Relaxed surfaces of WIr4 (R-3m)

Miller indices refer to the conventional cell with roughly a = 2.7 Å, c = 33.3 Å. A slab's termination, or an adsorbate's site, needn't be the most stable one. Unless it was free, the lattice is the bulk crystal's, which may come from another functional.

A (0001) slab (4 Ir and 1 W atoms), relaxed in r2SCAN with the first atom held:
5
Lattice="2.7335 0 0 -1.3668 2.3673 0 0 0 23.6734" pbc="T T F"
Ir 0 1.578 11.831
Ir 0 0 7.418
W 1.367 0.789 9.569
Ir 0 0 14.096
Ir 1.367 0.789 16.251
